Relaxed crystal structures

InAlP2 (Pmn21), relaxed in r2SCAN:
{"group": "Pmn2_1", "cell": {"a": 4.014, "b": 8.05, "c": 5.683}, "sites": [["In", "2a", 0, 0.1344, 0], ["Al", "2a", 0, 0.6175, -0.0015], ["P", "2a", 0, 0.8626, 0.771], ["P", "2a", 0, 0.3899, 0.731]]}

InAlP2 (Pmn21), relaxed in r2SCAN:
{"group": "Pmn2_1", "cell": {"a": 4.009, "b": 6.97, "c": 6.576}, "sites": [["In", "2a", 0, 0.0906, 0], ["Al", "2a", 0, 0.4211, 0.4994], ["P", "2a", 0, 0.1007, 0.3857], ["P", "2a", 0, 0.4353, 0.8646]]}

InAlP2 (Cm), relaxed in r2SCAN:
{"group": "Im", "cell": {"a": 6.952, "b": 4.01, "c": 13.193, "beta": 89.85}, "sites": [["In", "2a", 0.3333, 0, 0], ["Al", "2a", 0.6682, 0, 0.25], ["Al", "2a", 0.338, 0, 0.5062], ["In", "2a", 0.67, 0, 0.7572], ["P", "2a", 0.3487, 0, 0.1912], ["P", "2a", 0.652, 0, 0.4318], ["P", "2a", 0.3246, 0, 0.6893], ["P", "2a", 0.6856, 0, 0.9494]]}

CdSiP2 (Pna21), relaxed in r2SCAN:
{"group": "Pna2_1", "cell": {"a": 6.635, "b": 7.982, "c": 6.439}, "sites": [["Si", "4a", 0.0679, 0.126, 0], ["Cd", "4a", 0.0888, 0.622, 1.003], ["P", "4a", 0.0549, 0.1058, 0.3515], ["P", "4a", 0.1065, 0.6453, 0.3993]]}

MgSiP2 (Pmc21), relaxed in r2SCAN:
{"group": "Pmc2_1", "cell": {"a": 3.734, "b": 7.046, "c": 6.367}, "sites": [["Mg", "2a", 0, 0.3306, 0], ["Si", "2b", 0.5, 0.8498, 0.9991], ["P", "2a", 0, 0.3172, 0.3989], ["P", "2b", 0.5, 0.863, 0.3529]]}

ZnSiP2 (Pna21), relaxed in r2SCAN:
{"group": "Pna2_1", "cell": {"a": 6.457, "b": 7.57, "c": 6.202}, "sites": [["Si", "4a", 0.0753, 0.1262, 0], ["Zn", "4a", 0.088, 0.6238, 0.0025], ["P", "4a", 0.0712, 0.1185, 0.3658], ["P", "4a", 0.0939, 0.6317, 0.3836]]}

InAlP2 (Pmc21), relaxed in r2SCAN:
{"group": "Pmc2_1", "cell": {"a": 4.007, "b": 13.897, "c": 6.6}, "sites": [["In", "2a", 0, 0.1614, 0], ["In", "2b", 0.5, 0.4191, 0.0008], ["Al", "2a", 0, 0.672, -0.0008], ["Al", "2b", 0.5, 0.9152, -0.0026], ["P", "2a", 0, 0.1652, 0.3891], ["P", "2b", 0.5, 0.4051, 0.3866], ["P", "2a", 0, 0.6684, 0.3577], ["P", "2b", 0.5, 0.9282, 0.3577]]}
